Relaxed structures from a DFT study of these cases:
- the reaction O-H* + MoCl5 → O-MoCl4* + HCl on TiN(111), with a full layer of O in the places of the next N, and H on one O in three
- MoCl5 adsorbed on TiN(111), with a full layer of O in the places of the next N, and H on one O in three

They can include metastable forms and reference structures, such as a clean host or a free molecule. Learned potentials proposed many of the starting structures, and made any amorphous part.

A slab (Cl5H4MoN36O24Ti48, net moment 2 μB), relaxed in r2SCAN+rVV10 with the first 48 atoms held:
118
Lattice="10.3475 0 0 -5.1737 8.9612 0 0 0 30" pbc="T T F"
O 1.725 0 6
O 6.898 0 6
O -0.862 1.494 6
O 4.312 1.494 6
O 1.725 2.987 6
O 6.898 2.987 6
O -0.862 4.481 6
O 4.312 4.481 6
O -3.449 5.974 6
O 1.725 5.974 6
O -0.862 7.468 6
O 4.312 7.468 6
Ti 3.449 0 6.95
Ti 8.623 0 6.95
Ti 0.862 1.494 6.95
Ti 6.036 1.494 6.95
Ti -1.725 2.987 6.95
Ti 3.449 2.987 6.95
Ti 0.862 4.481 6.95
Ti 6.036 4.481 6.95
Ti -1.725 5.974 6.95
Ti 3.449 5.974 6.95
Ti -4.312 7.468 6.95
Ti 0.862 7.468 6.95
N 0 0 8.17
N 5.174 0 8.17
N 2.587 1.494 8.17
N 7.761 1.494 8.17
N 0 2.987 8.17
N 5.174 2.987 8.17
N -2.587 4.481 8.17
N 2.587 4.481 8.17
N 0 5.974 8.17
N 5.174 5.974 8.17
N -2.587 7.468 8.17
N 2.587 7.468 8.17
Ti 1.725 0 9.389
Ti 6.898 0 9.389
Ti -0.862 1.494 9.389
Ti 4.312 1.494 9.389
Ti 1.725 2.987 9.389
Ti 6.898 2.987 9.389
Ti -0.862 4.481 9.389
Ti 4.312 4.481 9.389
Ti -3.449 5.974 9.389
Ti 1.725 5.974 9.389
Ti -0.862 7.468 9.389
Ti 4.312 7.468 9.389
N 0.871 1.475 10.599
N 6.044 1.519 10.602
N -1.718 2.993 10.616
N 3.458 2.989 10.619
N 0.856 4.476 10.615
N 6.044 4.488 10.617
N -1.73 5.976 10.607
N 3.428 5.98 10.603
N -4.306 7.463 10.611
N 0.855 7.464 10.613
N -1.726 8.952 10.608
N 3.444 8.958 10.62
Ti 5.194 0.051 11.779
Ti 2.599 1.478 11.824
Ti 7.764 1.519 11.842
Ti 0.033 2.931 11.812
Ti 2.57 4.489 11.839
Ti 5.118 5.977 11.795
Ti 2.55 7.462 11.847
Ti 5.18 8.942 11.834
Ti 5.204 3.02 11.852
Ti -2.549 4.514 11.878
Ti -0.051 5.957 11.857
Ti -2.569 7.429 11.886
N -0.833 4.416 13.007
N 6.841 5.978 13.011
N -0.838 7.531 12.986
N -0.853 1.501 13.074
N 4.321 1.498 13.063
N 1.708 2.979 13.066
N 6.89 2.994 13.073
N 4.318 4.474 13.078
N 1.724 5.983 13.062
N 4.304 7.459 13.076
N -3.441 8.946 13.058
N 1.732 8.955 13.065
Ti 8.568 3.049 14.232
Ti 0.823 4.564 14.214
Ti 6.115 4.567 14.219
Ti 0.745 7.44 14.196
Ti 8.674 0.062 14.284
Ti 0.908 1.417 14.271
Ti 6.066 1.403 14.274
Ti 3.358 2.982 14.263
Ti 3.512 5.911 14.298
Ti -4.265 7.434 14.275
Ti -1.72 8.91 14.27
O 2.606 1.482 15.229
O 7.761 1.495 15.227
O 2.569 4.478 15.221
O -0.08 5.982 15.234
O -0.008 8.95 15.229
O 5.178 8.94 15.235
O 5.188 5.978 15.256
O -2.538 7.425 15.292
O 0.008 2.985 15.359
O 5.174 2.983 15.368
O -2.577 4.495 15.38
O 2.557 7.461 15.358
Ti -1.739 5.974 16.189
H 5.168 2.969 16.334
H 0.016 3.112 16.326
H 2.42 7.461 16.335
H -0.656 7.241 17.021
Cl -0.457 4.711 17.886
Cl -2.962 6.634 18.139
Cl 1.777 7.429 18.423
Cl 4.306 0.452 18.832
Mo -0.519 7.176 18.754
Cl -0.889 6.218 20.779

A slab (Cl5H4MoN36O24Ti48, net moment 1.9 μB), relaxed in r2SCAN+rVV10 with the first 48 atoms held:
118
Lattice="10.3475 0 0 -5.1737 8.9612 0 0 0 30" pbc="T T F"
O 1.725 0 6
O 6.898 0 6
O -0.862 1.494 6
O 4.312 1.494 6
O 1.725 2.987 6
O 6.898 2.987 6
O -0.862 4.481 6
O 4.312 4.481 6
O -3.449 5.974 6
O 1.725 5.974 6
O -0.862 7.468 6
O 4.312 7.468 6
Ti 3.449 0 6.95
Ti 8.623 0 6.95
Ti 0.862 1.494 6.95
Ti 6.036 1.494 6.95
Ti -1.725 2.987 6.95
Ti 3.449 2.987 6.95
Ti 0.862 4.481 6.95
Ti 6.036 4.481 6.95
Ti -1.725 5.974 6.95
Ti 3.449 5.974 6.95
Ti -4.312 7.468 6.95
Ti 0.862 7.468 6.95
N 0 0 8.17
N 5.174 0 8.17
N 2.587 1.494 8.17
N 7.761 1.494 8.17
N 0 2.987 8.17
N 5.174 2.987 8.17
N -2.587 4.481 8.17
N 2.587 4.481 8.17
N 0 5.974 8.17
N 5.174 5.974 8.17
N -2.587 7.468 8.17
N 2.587 7.468 8.17
Ti 1.725 0 9.389
Ti 6.898 0 9.389
Ti -0.862 1.494 9.389
Ti 4.312 1.494 9.389
Ti 1.725 2.987 9.389
Ti 6.898 2.987 9.389
Ti -0.862 4.481 9.389
Ti 4.312 4.481 9.389
Ti -3.449 5.974 9.389
Ti 1.725 5.974 9.389
Ti -0.862 7.468 9.389
Ti 4.312 7.468 9.389
N 0.859 1.496 10.613
N 6.035 1.496 10.612
N -1.72 2.986 10.611
N 3.452 2.986 10.611
N 0.86 4.476 10.61
N 6.034 4.477 10.611
N -1.726 5.978 10.612
N 3.447 5.978 10.612
N -4.307 7.468 10.612
N 0.867 7.467 10.611
N -1.728 8.957 10.611
N 3.448 8.958 10.612
Ti 2.586 1.489 11.829
Ti 7.762 1.493 11.829
Ti 0 2.988 11.846
Ti 5.171 2.988 11.837
Ti 2.586 4.48 11.826
Ti 7.76 4.479 11.827
Ti 0 5.973 11.826
Ti 5.172 5.973 11.829
Ti -2.586 7.466 11.846
Ti 2.587 7.471 11.846
Ti -0.001 8.958 11.829
Ti 5.174 8.959 11.835
N -0.858 1.5 13.07
N 4.316 1.502 13.063
N 1.712 2.984 13.062
N 6.887 2.986 13.063
N -0.856 4.47 13.061
N 4.32 4.468 13.062
N -3.447 5.985 13.062
N 1.727 5.982 13.062
N -0.874 7.468 13.064
N 4.3 7.469 13.069
N -3.445 8.954 13.072
N 1.733 8.95 13.065
Ti -1.688 5.916 14.245
Ti 3.485 5.916 14.248
Ti 3.479 0.063 14.267
Ti 8.655 0.06 14.275
Ti 0.889 1.443 14.277
Ti 6.073 1.426 14.25
Ti 3.372 2.989 14.251
Ti 8.564 2.985 14.266
Ti 0.892 4.534 14.261
Ti 6.077 4.546 14.256
Ti 0.791 7.464 14.257
Ti 5.966 7.469 14.266
O 5.171 0.003 15.227
O 2.59 1.496 15.247
O 7.756 1.497 15.246
O 2.587 4.474 15.227
O 7.757 4.472 15.228
O 5.173 5.968 15.248
O 0.001 5.971 15.275
O 5.172 8.959 15.253
O -0.002 2.999 15.359
O 5.173 2.985 15.38
O -2.582 7.472 15.362
O 2.579 7.467 15.363
H 5.171 2.973 16.347
H -2.513 7.326 16.336
H 2.515 7.321 16.337
H -0.003 3.127 16.374
Cl -2.216 5.925 17.911
Cl 2.241 5.904 17.913
Cl 0.001 3.53 18.226
Cl 0.027 8.286 18.306
Mo 0.014 5.965 18.534
Cl 0.009 5.838 20.741

A slab (Cl5H4MoN36O24Ti48, net moment 1.9 μB), relaxed in r2SCAN+rVV10 with the first 48 atoms held:
118
Lattice="10.3475 0 0 -5.1737 8.9612 0 0 0 30" pbc="T T F"
O 1.725 0 6
O 6.898 0 6
O -0.862 1.494 6
O 4.312 1.494 6
O 1.725 2.987 6
O 6.898 2.987 6
O -0.862 4.481 6
O 4.312 4.481 6
O -3.449 5.974 6
O 1.725 5.974 6
O -0.862 7.468 6
O 4.312 7.468 6
Ti 3.449 0 6.95
Ti 8.623 0 6.95
Ti 0.862 1.494 6.95
Ti 6.036 1.494 6.95
Ti -1.725 2.987 6.95
Ti 3.449 2.987 6.95
Ti 0.862 4.481 6.95
Ti 6.036 4.481 6.95
Ti -1.725 5.974 6.95
Ti 3.449 5.974 6.95
Ti -4.312 7.468 6.95
Ti 0.862 7.468 6.95
N 0 0 8.17
N 5.174 0 8.17
N 2.587 1.494 8.17
N 7.761 1.494 8.17
N 0 2.987 8.17
N 5.174 2.987 8.17
N -2.587 4.481 8.17
N 2.587 4.481 8.17
N 0 5.974 8.17
N 5.174 5.974 8.17
N -2.587 7.468 8.17
N 2.587 7.468 8.17
Ti 1.725 0 9.389
Ti 6.898 0 9.389
Ti -0.862 1.494 9.389
Ti 4.312 1.494 9.389
Ti 1.725 2.987 9.389
Ti 6.898 2.987 9.389
Ti -0.862 4.481 9.389
Ti 4.312 4.481 9.389
Ti -3.449 5.974 9.389
Ti 1.725 5.974 9.389
Ti -0.862 7.468 9.389
Ti 4.312 7.468 9.389
N 0.861 1.497 10.613
N 6.033 1.497 10.612
N -1.72 2.987 10.611
N 3.453 2.986 10.613
N 0.86 4.476 10.611
N 6.034 4.476 10.61
N -1.727 5.978 10.611
N 3.447 5.976 10.611
N -4.307 7.468 10.612
N 0.866 7.468 10.613
N -1.727 8.958 10.612
N 3.448 8.958 10.611
Ti 5.173 0.001 11.83
Ti 2.585 1.493 11.835
Ti 7.76 1.492 11.827
Ti -0.001 2.987 11.846
Ti 5.175 2.988 11.846
Ti 2.584 4.478 11.83
Ti 7.76 4.48 11.826
Ti -0.002 5.972 11.83
Ti 5.173 5.973 11.826
Ti -2.585 7.469 11.846
Ti 2.589 7.467 11.838
Ti -5.173 8.959 11.83
N -0.854 1.501 13.062
N 4.315 1.501 13.07
N 1.717 2.987 13.072
N 6.886 2.987 13.062
N -0.856 4.47 13.063
N 4.315 4.468 13.063
N -3.444 5.98 13.062
N 1.73 5.983 13.064
N -0.876 7.469 13.065
N 4.297 7.468 13.063
N -3.442 8.952 13.069
N 1.729 8.951 13.064
Ti 8.555 2.989 14.245
Ti 5.967 7.469 14.249
Ti 3.485 0.058 14.274
Ti 8.658 0.069 14.256
Ti 0.898 1.434 14.265
Ti 6.064 1.441 14.266
Ti 3.391 2.985 14.278
Ti 0.902 4.537 14.267
Ti 6.068 4.533 14.261
Ti -1.691 5.91 14.256
Ti 3.489 5.909 14.252
Ti 0.785 7.466 14.252
O 7.755 1.487 15.228
O 2.588 4.485 15.249
O 0.003 5.973 15.227
O 5.168 5.971 15.228
O 0.005 8.959 15.247
O 5.169 8.958 15.248
O 2.586 1.491 15.253
O 7.759 4.479 15.275
O 0.002 2.993 15.361
O 5.185 2.991 15.36
O -2.583 7.461 15.363
O 2.586 7.466 15.382
H -0.157 2.977 16.335
H -2.672 7.33 16.336
H 2.571 7.46 16.349
H 5.301 3.048 16.374
Cl 8.853 2.519 17.915
Cl 6.59 6.357 17.913
Cl 5.673 3.226 18.232
Cl -0.583 5.65 18.293
Mo -2.58 4.468 18.535
Cl 7.667 4.406 20.743

A slab (Cl5H4MoN36O24Ti48, net moment 1.9 μB), relaxed in r2SCAN+rVV10 with the first 48 atoms held:
118
Lattice="10.3475 0 0 -5.1737 8.9612 0 0 0 30" pbc="T T F"
O 1.725 0 6
O 6.898 0 6
O -0.862 1.494 6
O 4.312 1.494 6
O 1.725 2.987 6
O 6.898 2.987 6
O -0.862 4.481 6
O 4.312 4.481 6
O -3.449 5.974 6
O 1.725 5.974 6
O -0.862 7.468 6
O 4.312 7.468 6
Ti 3.449 0 6.95
Ti 8.623 0 6.95
Ti 0.862 1.494 6.95
Ti 6.036 1.494 6.95
Ti -1.725 2.987 6.95
Ti 3.449 2.987 6.95
Ti 0.862 4.481 6.95
Ti 6.036 4.481 6.95
Ti -1.725 5.974 6.95
Ti 3.449 5.974 6.95
Ti -4.312 7.468 6.95
Ti 0.862 7.468 6.95
N 0 0 8.17
N 5.174 0 8.17
N 2.587 1.494 8.17
N 7.761 1.494 8.17
N 0 2.987 8.17
N 5.174 2.987 8.17
N -2.587 4.481 8.17
N 2.587 4.481 8.17
N 0 5.974 8.17
N 5.174 5.974 8.17
N -2.587 7.468 8.17
N 2.587 7.468 8.17
Ti 1.725 0 9.389
Ti 6.898 0 9.389
Ti -0.862 1.494 9.389
Ti 4.312 1.494 9.389
Ti 1.725 2.987 9.389
Ti 6.898 2.987 9.389
Ti -0.862 4.481 9.389
Ti 4.312 4.481 9.389
Ti -3.449 5.974 9.389
Ti 1.725 5.974 9.389
Ti -0.862 7.468 9.389
Ti 4.312 7.468 9.389
N 0.86 1.498 10.611
N 6.034 1.497 10.611
N -1.721 2.988 10.612
N 3.454 2.986 10.61
N 0.859 4.476 10.611
N 6.035 4.477 10.613
N -1.727 5.977 10.613
N 3.449 5.977 10.611
N -4.306 7.467 10.612
N 0.866 7.467 10.611
N -1.727 8.958 10.611
N 3.447 8.958 10.612
Ti 0.002 0 11.829
Ti 2.586 1.493 11.826
Ti 7.759 1.495 11.829
Ti -0.002 2.987 11.846
Ti 5.173 2.987 11.846
Ti -2.586 4.48 11.835
Ti 2.587 4.479 11.826
Ti 0 5.972 11.83
Ti 5.176 5.975 11.829
Ti -2.585 7.469 11.846
Ti 2.588 7.466 11.838
Ti 0 8.96 11.827
N -0.859 1.505 13.064
N 4.316 1.502 13.062
N 1.714 2.984 13.062
N 6.888 2.987 13.07
N -0.859 4.47 13.069
N 4.319 4.47 13.063
N -3.447 5.979 13.072
N 1.73 5.985 13.062
N -0.875 7.464 13.063
N 4.3 7.467 13.063
N -3.445 8.949 13.064
N 1.73 8.952 13.063
Ti 3.479 0.059 14.247
Ti 0.893 4.539 14.25
Ti 8.661 0.065 14.251
Ti 0.899 1.432 14.256
Ti 6.066 1.442 14.267
Ti 3.385 2.985 14.259
Ti 8.553 2.984 14.273
Ti 6.064 4.528 14.279
Ti -1.692 5.912 14.266
Ti 3.484 5.905 14.251
Ti 0.783 7.469 14.254
Ti 5.965 7.461 14.265
O 5.18 0 15.229
O 7.758 1.486 15.246
O 2.589 4.483 15.227
O 0.003 5.974 15.248
O 5.167 5.973 15.247
O 5.169 8.957 15.228
O 2.586 1.494 15.274
O 7.76 4.478 15.253
O 0.002 2.979 15.363
O 5.162 2.977 15.36
O -2.595 7.468 15.362
O 2.587 7.467 15.38
H 0.159 2.994 16.336
H 2.597 7.472 16.347
H -2.507 7.599 16.336
H 5.05 2.911 16.373
Cl 1.518 3.452 17.922
Cl -1.439 8.549 17.919
Cl 4.696 2.705 18.233
Cl 0.569 0.342 18.327
Mo 2.584 1.496 18.547
Cl 2.701 1.56 20.754

A slab (Cl5H4MoN36O24Ti48, net moment 1.9 μB), relaxed in r2SCAN+rVV10 with the first 48 atoms held:
118
Lattice="10.3475 0 0 -5.1737 8.9612 0 0 0 30" pbc="T T F"
O 1.725 0 6
O 6.898 0 6
O -0.862 1.494 6
O 4.312 1.494 6
O 1.725 2.987 6
O 6.898 2.987 6
O -0.862 4.481 6
O 4.312 4.481 6
O -3.449 5.974 6
O 1.725 5.974 6
O -0.862 7.468 6
O 4.312 7.468 6
Ti 3.449 0 6.95
Ti 8.623 0 6.95
Ti 0.862 1.494 6.95
Ti 6.036 1.494 6.95
Ti -1.725 2.987 6.95
Ti 3.449 2.987 6.95
Ti 0.862 4.481 6.95
Ti 6.036 4.481 6.95
Ti -1.725 5.974 6.95
Ti 3.449 5.974 6.95
Ti -4.312 7.468 6.95
Ti 0.862 7.468 6.95
N 0 0 8.17
N 5.174 0 8.17
N 2.587 1.494 8.17
N 7.761 1.494 8.17
N 0 2.987 8.17
N 5.174 2.987 8.17
N -2.587 4.481 8.17
N 2.587 4.481 8.17
N 0 5.974 8.17
N 5.174 5.974 8.17
N -2.587 7.468 8.17
N 2.587 7.468 8.17
Ti 1.725 0 9.389
Ti 6.898 0 9.389
Ti -0.862 1.494 9.389
Ti 4.312 1.494 9.389
Ti 1.725 2.987 9.389
Ti 6.898 2.987 9.389
Ti -0.862 4.481 9.389
Ti 4.312 4.481 9.389
Ti -3.449 5.974 9.389
Ti 1.725 5.974 9.389
Ti -0.862 7.468 9.389
Ti 4.312 7.468 9.389
N 0.861 1.497 10.61
N 6.034 1.496 10.614
N -1.721 2.986 10.613
N 3.455 2.987 10.61
N 0.86 4.478 10.613
N 6.034 4.477 10.609
N -1.726 5.976 10.61
N 3.447 5.98 10.611
N -4.307 7.467 10.61
N 0.865 7.467 10.613
N -1.724 8.957 10.612
N 3.445 8.957 10.611
Ti 2.589 1.495 11.825
Ti 7.761 1.491 11.834
Ti 0.001 2.988 11.838
Ti 5.177 2.99 11.846
Ti 2.588 4.48 11.827
Ti 7.758 4.479 11.83
Ti -0.004 5.973 11.829
Ti 5.172 5.973 11.826
Ti -2.586 7.466 11.842
Ti 2.585 7.468 11.846
Ti 0.003 8.959 11.837
Ti 5.171 8.96 11.823
N -0.861 1.501 13.064
N 4.316 1.498 13.069
N 1.712 2.988 13.058
N 6.885 2.983 13.067
N -0.858 4.469 13.066
N 4.318 4.472 13.062
N -3.443 5.982 13.061
N 1.728 5.984 13.063
N -0.873 7.466 13.071
N 4.299 7.467 13.063
N -3.438 8.952 13.056
N 1.731 8.952 13.075
Ti 0.901 1.429 14.239
Ti 5.978 7.463 14.249
Ti 3.478 0.051 14.279
Ti 8.651 0.056 14.271
Ti 6.067 1.434 14.272
Ti 3.379 2.985 14.253
Ti 8.545 2.991 14.258
Ti 0.902 4.545 14.253
Ti 6.07 4.54 14.251
Ti -1.692 5.921 14.269
Ti 3.487 5.916 14.257
Ti 0.796 7.466 14.271
O 0.01 0.005 15.203
O 2.58 1.494 15.242
O -2.588 4.482 15.242
O 2.586 4.471 15.229
O 0 5.966 15.248
O 7.764 1.494 15.251
O 5.159 2.991 15.35
O 5.175 5.988 15.272
O -0.004 8.957 15.253
O 0.005 2.982 15.378
O -2.597 7.461 15.363
O 2.59 7.452 15.381
H 0.03 2.973 16.344
H 5.183 3.175 16.324
H 2.624 7.282 16.356
H -2.665 7.356 16.372
Cl 5.704 4.158 18.006
Cl 4.689 8.54 17.967
Cl 2.838 5.917 18.084
Cl -2.857 6.893 18.238
Mo 5.134 6.372 18.515
Cl 5.102 6.363 20.725

A slab (Cl5H4MoN36O24Ti48, net moment 1.9 μB), relaxed in r2SCAN+rVV10 with the first 48 atoms held:
118
Lattice="10.3475 0 0 -5.1737 8.9612 0 0 0 30" pbc="T T F"
O 1.725 0 6
O 6.898 0 6
O -0.862 1.494 6
O 4.312 1.494 6
O 1.725 2.987 6
O 6.898 2.987 6
O -0.862 4.481 6
O 4.312 4.481 6
O -3.449 5.974 6
O 1.725 5.974 6
O -0.862 7.468 6
O 4.312 7.468 6
Ti 3.449 0 6.95
Ti 8.623 0 6.95
Ti 0.862 1.494 6.95
Ti 6.036 1.494 6.95
Ti -1.725 2.987 6.95
Ti 3.449 2.987 6.95
Ti 0.862 4.481 6.95
Ti 6.036 4.481 6.95
Ti -1.725 5.974 6.95
Ti 3.449 5.974 6.95
Ti -4.312 7.468 6.95
Ti 0.862 7.468 6.95
N 0 0 8.17
N 5.174 0 8.17
N 2.587 1.494 8.17
N 7.761 1.494 8.17
N 0 2.987 8.17
N 5.174 2.987 8.17
N -2.587 4.481 8.17
N 2.587 4.481 8.17
N 0 5.974 8.17
N 5.174 5.974 8.17
N -2.587 7.468 8.17
N 2.587 7.468 8.17
Ti 1.725 0 9.389
Ti 6.898 0 9.389
Ti -0.862 1.494 9.389
Ti 4.312 1.494 9.389
Ti 1.725 2.987 9.389
Ti 6.898 2.987 9.389
Ti -0.862 4.481 9.389
Ti 4.312 4.481 9.389
Ti -3.449 5.974 9.389
Ti 1.725 5.974 9.389
Ti -0.862 7.468 9.389
Ti 4.312 7.468 9.389
N 0.86 1.498 10.611
N 6.034 1.498 10.612
N -1.721 2.988 10.613
N 3.454 2.987 10.611
N 0.859 4.477 10.611
N 6.034 4.476 10.612
N -1.727 5.977 10.612
N 3.448 5.977 10.611
N -4.307 7.467 10.611
N 0.865 7.467 10.612
N -1.727 8.957 10.611
N 3.447 8.959 10.611
Ti 0.001 0 11.826
Ti 5.172 0 11.829
Ti 2.586 1.492 11.827
Ti 7.757 1.495 11.829
Ti 0.001 2.987 11.846
Ti 5.172 2.988 11.846
Ti 2.587 4.48 11.827
Ti 7.759 4.48 11.836
Ti -0.002 5.971 11.829
Ti 5.173 5.974 11.83
Ti -2.584 7.467 11.846
Ti 2.589 7.47 11.838
N -0.859 1.504 13.063
N 4.318 1.501 13.064
N 1.713 2.986 13.061
N 6.89 2.986 13.072
N -0.859 4.471 13.07
N 4.32 4.471 13.063
N -3.443 5.981 13.069
N 1.729 5.982 13.063
N -0.876 7.464 13.064
N 4.297 7.466 13.062
N -3.443 8.953 13.063
N 1.73 8.951 13.063
Ti 3.381 2.983 14.245
Ti 5.968 7.464 14.248
Ti 3.482 0.061 14.258
Ti 8.663 0.063 14.252
Ti 0.895 1.439 14.259
Ti 6.076 1.434 14.265
Ti 8.565 2.987 14.277
Ti 0.89 4.531 14.268
Ti 6.072 4.538 14.267
Ti -1.689 5.914 14.272
Ti 3.485 5.904 14.255
Ti 0.785 7.467 14.25
O 10.341 0 15.227
O 7.762 1.486 15.247
O 2.581 4.485 15.229
O 0.005 5.973 15.246
O 5.169 5.975 15.248
O 0.003 8.958 15.228
O 2.585 1.491 15.274
O 7.76 4.48 15.253
O 0.012 2.981 15.361
O 5.175 2.978 15.362
O -2.583 7.471 15.362
O 2.585 7.467 15.38
H 5.017 2.987 16.336
H 2.574 7.472 16.347
H -2.674 7.598 16.336
H 0.122 2.916 16.374
Cl 3.65 3.433 17.915
Cl -3.758 8.548 17.918
Cl 0.473 2.707 18.235
Cl 4.583 0.315 18.328
Mo 2.576 1.485 18.551
Cl 2.468 1.559 20.757

A slab (H4N36O24Ti48), relaxed in r2SCAN+rVV10 with the first 48 atoms held:
112
Lattice="10.3475 0 0 -5.1737 8.9612 0 0 0 30" pbc="T T F"
O 1.725 0 6
O 6.898 0 6
O -0.862 1.494 6
O 4.312 1.494 6
O 1.725 2.987 6
O 6.898 2.987 6
O -0.862 4.481 6
O 4.312 4.481 6
O -3.449 5.974 6
O 1.725 5.974 6
O -0.862 7.468 6
O 4.312 7.468 6
Ti 3.449 0 6.95
Ti 8.623 0 6.95
Ti 0.862 1.494 6.95
Ti 6.036 1.494 6.95
Ti -1.725 2.987 6.95
Ti 3.449 2.987 6.95
Ti 0.862 4.481 6.95
Ti 6.036 4.481 6.95
Ti -1.725 5.974 6.95
Ti 3.449 5.974 6.95
Ti -4.312 7.468 6.95
Ti 0.862 7.468 6.95
N 0 0 8.17
N 5.174 0 8.17
N 2.587 1.494 8.17
N 7.761 1.494 8.17
N 0 2.987 8.17
N 5.174 2.987 8.17
N -2.587 4.481 8.17
N 2.587 4.481 8.17
N 0 5.974 8.17
N 5.174 5.974 8.17
N -2.587 7.468 8.17
N 2.587 7.468 8.17
Ti 1.725 0 9.389
Ti 6.898 0 9.389
Ti -0.862 1.494 9.389
Ti 4.312 1.494 9.389
Ti 1.725 2.987 9.389
Ti 6.898 2.987 9.389
Ti -0.862 4.481 9.389
Ti 4.312 4.481 9.389
Ti -3.449 5.974 9.389
Ti 1.725 5.974 9.389
Ti -0.862 7.468 9.389
Ti 4.312 7.468 9.389
N 0.871 1.479 10.597
N 6.04 1.514 10.602
N -1.719 2.992 10.618
N 3.457 2.989 10.618
N 0.855 4.478 10.617
N 6.045 4.486 10.616
N -1.727 5.978 10.61
N 3.429 5.98 10.601
N -4.303 7.464 10.611
N 0.854 7.463 10.616
N -1.725 8.953 10.611
N 3.444 8.956 10.618
Ti 5.195 0.043 11.794
Ti 2.595 1.481 11.83
Ti 7.758 1.51 11.838
Ti 0.03 2.938 11.816
Ti 2.573 4.491 11.84
Ti 5.124 5.977 11.795
Ti -5.166 8.948 11.831
Ti 5.2 3.016 11.851
Ti -2.546 4.513 11.876
Ti -0.048 5.955 11.875
Ti -2.568 7.434 11.895
Ti 2.551 7.46 11.851
N -0.834 4.432 13.032
N 6.853 5.982 13.022
N -0.847 7.51 13.022
N -0.851 1.506 13.064
N 4.321 1.495 13.067
N 1.708 2.983 13.064
N 6.889 2.987 13.066
N 4.318 4.471 13.066
N 1.728 5.982 13.066
N 4.305 7.46 13.068
N -3.443 8.95 13.054
N 1.729 8.951 13.065
Ti 8.57 3.025 14.207
Ti 0.855 4.546 14.209
Ti 6.092 4.569 14.195
Ti 0.757 7.461 14.193
Ti 8.673 0.071 14.253
Ti 0.912 1.41 14.259
Ti 6.067 1.397 14.274
Ti 3.362 2.98 14.252
Ti 3.517 5.9 14.275
Ti -4.297 7.448 14.256
Ti -1.717 8.938 14.257
O 2.594 1.496 15.244
O 7.76 1.494 15.239
O 2.585 4.48 15.239
O 5.167 8.956 15.243
O 5.185 5.976 15.262
O -0.009 8.952 15.26
O 0.004 2.98 15.378
O 5.177 2.987 15.36
O 7.747 4.458 15.388
O 0.026 5.975 15.387
O -2.61 7.508 15.398
O 2.583 7.465 15.361
Ti -1.732 5.987 15.88
H 0.025 2.943 16.341
H 5.182 3.015 16.323
H 2.55 7.474 16.323
H -1.694 5.931 17.587

A slab (Cl4H3MoN36O24Ti48, net moment 2 μB), relaxed in r2SCAN+rVV10 with the first 48 atoms held:
116
Lattice="10.3475 0 0 -5.1737 8.9612 0 0 0 30" pbc="T T F"
O 1.725 0 6
O 6.898 0 6
O -0.862 1.494 6
O 4.312 1.494 6
O 1.725 2.987 6
O 6.898 2.987 6
O -0.862 4.481 6
O 4.312 4.481 6
O -3.449 5.974 6
O 1.725 5.974 6
O -0.862 7.468 6
O 4.312 7.468 6
Ti 3.449 0 6.95
Ti 8.623 0 6.95
Ti 0.862 1.494 6.95
Ti 6.036 1.494 6.95
Ti -1.725 2.987 6.95
Ti 3.449 2.987 6.95
Ti 0.862 4.481 6.95
Ti 6.036 4.481 6.95
Ti -1.725 5.974 6.95
Ti 3.449 5.974 6.95
Ti -4.312 7.468 6.95
Ti 0.862 7.468 6.95
N 0 0 8.17
N 5.174 0 8.17
N 2.587 1.494 8.17
N 7.761 1.494 8.17
N 0 2.987 8.17
N 5.174 2.987 8.17
N -2.587 4.481 8.17
N 2.587 4.481 8.17
N 0 5.974 8.17
N 5.174 5.974 8.17
N -2.587 7.468 8.17
N 2.587 7.468 8.17
Ti 1.725 0 9.389
Ti 6.898 0 9.389
Ti -0.862 1.494 9.389
Ti 4.312 1.494 9.389
Ti 1.725 2.987 9.389
Ti 6.898 2.987 9.389
Ti -0.862 4.481 9.389
Ti 4.312 4.481 9.389
Ti -3.449 5.974 9.389
Ti 1.725 5.974 9.389
Ti -0.862 7.468 9.389
Ti 4.312 7.468 9.389
N 0.86 1.498 10.612
N 6.029 1.493 10.615
N -1.723 2.984 10.61
N 3.444 2.99 10.611
N 0.859 4.482 10.613
N 6.036 4.475 10.612
N -1.72 5.972 10.613
N 3.447 5.979 10.609
N -4.302 7.466 10.611
N 0.866 7.467 10.612
N -1.726 8.957 10.612
N 3.448 8.96 10.613
Ti 2.591 1.485 11.825
Ti 7.75 1.497 11.816
Ti 5.157 2.986 11.825
Ti -2.583 4.479 11.832
Ti 2.581 4.49 11.834
Ti 0.001 5.983 11.823
Ti 5.169 5.972 11.824
Ti -2.572 7.451 11.842
Ti -5.167 8.951 11.813
Ti -0.005 2.996 11.851
Ti 2.585 7.473 11.851
Ti -0.003 8.95 11.851
N 1.722 0.007 13.067
N -0.861 1.5 13.062
N 4.318 1.504 13.067
N 1.714 2.979 13.058
N 6.903 2.984 13.066
N -0.86 4.473 13.065
N 4.325 4.466 13.059
N -3.446 5.987 13.053
N 1.716 5.972 13.072
N -0.874 7.469 13.068
N 4.3 7.468 13.057
N 1.732 8.951 13.059
Ti 6.069 1.42 14.249
Ti 3.38 2.995 14.247
Ti 6.08 4.546 14.248
Ti -1.706 5.938 14.222
Ti 3.488 5.918 14.239
Ti 0.822 7.475 14.24
Ti 5.968 7.479 14.249
Ti 3.48 0.057 14.268
Ti 8.654 0.052 14.254
Ti 0.868 1.501 14.34
Ti 8.616 2.99 14.349
Ti 0.884 4.47 14.28
O 0.006 0.005 15.238
O 5.168 0 15.247
O 2.583 1.493 15.246
O 7.76 1.503 15.243
O -0.012 2.987 15.244
O 2.592 4.478 15.224
O 7.755 4.459 15.226
O 5.179 5.973 15.232
O -2.607 7.482 15.324
O 2.602 7.483 15.325
O 5.175 2.99 15.377
O -0.011 5.986 15.504
H 5.177 3.004 16.344
H -2.614 7.232 16.308
H 2.605 7.241 16.311
Mo -0.001 6.077 17.516
Cl -2.41 6.104 17.79
Cl 2.403 6.122 17.799
Cl -0.016 8.121 18.47
Cl -0.001 4.152 18.669
